Relaxed structures: In0.1875Ga0.8125As0.25P0.5625Sb0.1875/In0.875Al0.125As0.1875P0.8125 on InP(001)

Each layer is strained to the substrate's lattice, and an alloy is one quasirandom cell.

Bulk In0.1875Ga0.8125As0.25P0.5625Sb0.1875, strained in its (001) plane (4 As, 13 Ga, 3 In, 9 P and 3 Sb atoms), relaxed in r2SCAN+rVV10:
32
Lattice="8.3226 0 0 0 8.3226 0 0 0 11.0183" pbc="T T T"
Ga 4.201 0.037 0.634
Ga 4.204 4.121 0.707
Ga 8.301 8.281 0.843
Ga 8.292 4.198 0.905
P 2.154 4.229 2.016
As 2.149 8.257 2.046
As 6.188 0.014 2.145
P 6.175 4.153 2.112
Ga 2.271 6.179 3.382
Ga 6.073 6.173 3.383
In 2.111 2.142 3.507
Ga 6.197 2.163 3.507
Sb 8.317 6.156 4.722
P 8.213 2.208 4.836
P 4.192 6.216 4.813
P 4.262 2.097 4.906
Ga 4.235 8.301 6.107
Ga 4.197 4.175 6.151
In 8.232 0.112 6.265
Ga 8.274 4.081 6.289
P 2.132 4.217 7.431
As 2.224 8.249 7.512
P 6.071 0.013 7.629
P 6.174 4.144 7.553
Ga 2.2 6.161 8.834
Ga 6.12 6.215 8.829
In 2.248 2.143 8.912
Ga 6.065 2.103 8.903
As 4.176 6.204 10.321
Sb 8.31 6.22 10.277
P 4.259 2.109 10.424
Sb 8.236 2.094 10.392

A superlattice of the two layers (2 Al, 11 As, 20 Ga, 26 In, 33 P and 4 Sb atoms), relaxed in r2SCAN:
96
Lattice="8.3226 0 0 0 8.3226 0 0 0 34.0683" pbc="T T T"
Ga 4.173 0.022 0.679
Ga 4.177 4.158 0.715
Ga 8.307 4.24 0.808
Ga 8.314 8.256 0.763
P 6.194 4.157 2.05
P 2.129 4.25 1.996
As 2.114 8.248 2.045
As 6.213 0.025 2.098
Ga 6.09 6.176 3.33
Ga 2.254 6.18 3.374
In 2.091 2.151 3.467
Ga 6.22 2.174 3.458
Sb 8.307 6.156 4.711
P 4.265 2.101 4.843
P 8.212 2.21 4.816
P 4.202 6.217 4.764
Ga 4.202 4.172 6.104
Ga 4.241 8.307 6.062
In 8.23 0.115 6.243
Ga 8.271 4.08 6.264
P 2.138 4.212 7.392
P 6.17 4.139 7.516
As 2.232 8.249 7.476
P 6.066 0.015 7.597
Ga 2.207 6.153 8.795
Ga 6.116 6.209 8.792
In 2.25 2.143 8.88
Ga 6.062 2.106 8.868
Sb 8.311 6.212 10.233
As 4.178 6.193 10.288
P 4.263 2.113 10.393
Sb 8.232 2.092 10.355
Ga 4.208 0.032 11.601
Ga 4.209 4.116 11.713
Ga 8.297 8.273 11.814
Ga 8.29 4.194 11.889
P 2.145 4.215 13.01
As 2.155 8.252 12.995
P 6.189 4.146 13.126
As 6.184 8.32 13.117
Ga 2.262 6.187 14.339
Ga 6.083 6.178 14.396
In 2.102 2.11 14.487
Ga 6.209 2.13 14.497
Sb 0.022 6.222 15.718
P 8.215 2.1 15.821
P 4.159 6.217 15.775
P 4.261 2.085 15.875
In 4.169 4.178 17.327
In 4.214 8.288 17.304
In 8.261 0.094 17.372
In 8.315 4.069 17.422
P 2.107 4.153 18.839
P 6.215 4.169 18.834
As 2.088 8.315 18.856
P 6.227 8.305 18.88
In 6.197 2.101 20.3
In 6.262 6.208 20.347
In 2.127 2.125 20.359
In 2.054 6.18 20.4
P 4.182 2.093 21.821
P 4.186 6.229 21.818
As 8.304 2.197 21.856
P 8.29 6.123 21.91
In 4.23 0.008 23.258
In 4.19 4.155 23.299
Al 8.296 4.183 23.317
In 8.26 8.304 23.268
P 1.98 4.171 24.625
P 6.344 4.069 24.718
As 2.086 8.315 24.724
P 6.244 0.1 24.819
Al 6.264 2.115 26.131
In 6.26 6.216 26.141
In 2.059 2.147 26.173
In 2.063 6.177 26.193
P 4.279 2.127 27.493
P 8.203 2.107 27.538
P 4.179 6.212 27.597
P 8.305 6.229 27.642
In 4.222 0.03 28.981
In 8.264 0.033 29.03
In 4.195 4.145 29.07
In 8.292 4.142 29.088
As 2.094 0.014 30.51
P 6.229 0.008 30.549
P 2.087 4.159 30.516
P 6.238 4.163 30.576
In 2.107 2.129 32.033
In 6.219 2.083 32.027
In 2.087 6.205 32.047
In 6.235 6.249 32.026
P 4.162 2.1 33.519
P 4.177 6.24 33.525
P 8.307 6.236 33.528
As 0.004 2.097 33.588
